Relaxed point defects in NHf4Mg2 (P-3m1)

Each is one defect in a periodic cell, named by the atoms that it adds and removes. Nearby atoms may have rearranged, and its site needn't be the most stable one. Unless it was free, the lattice is the bulk crystal's, which may come from another functional.

One interstitial He atom (HeHf12Mg6N3), relaxed in r2SCAN with the lattice free:
22
Lattice="-4.7999 -2.7712 0 4.7999 -2.7712 0 0 0 15.6226" pbc="T T T"
N -1.6 -2.771 0
N 1.6 -2.771 0
N 0 0 0
Hf 0 -3.695 1.32
Hf -1.6 -0.924 1.32
Hf 1.6 -0.924 1.32
Hf -3.21 -1.853 3.83
Hf 3.21 -1.853 3.83
Hf 0 -1.836 3.83
Mg 0 -3.546 6.419
Mg -1.729 -0.998 6.419
Mg 1.729 -0.998 6.419
He 0 0 7.811
Mg 0 -1.996 9.204
Mg -3.071 -1.773 9.204
Mg 3.071 -1.773 9.204
Hf 0 -3.706 11.793
Hf -1.59 -0.918 11.793
Hf 1.59 -0.918 11.793
Hf -3.2 -1.847 14.303
Hf 0 -1.848 14.303
Hf 3.2 -1.847 14.303
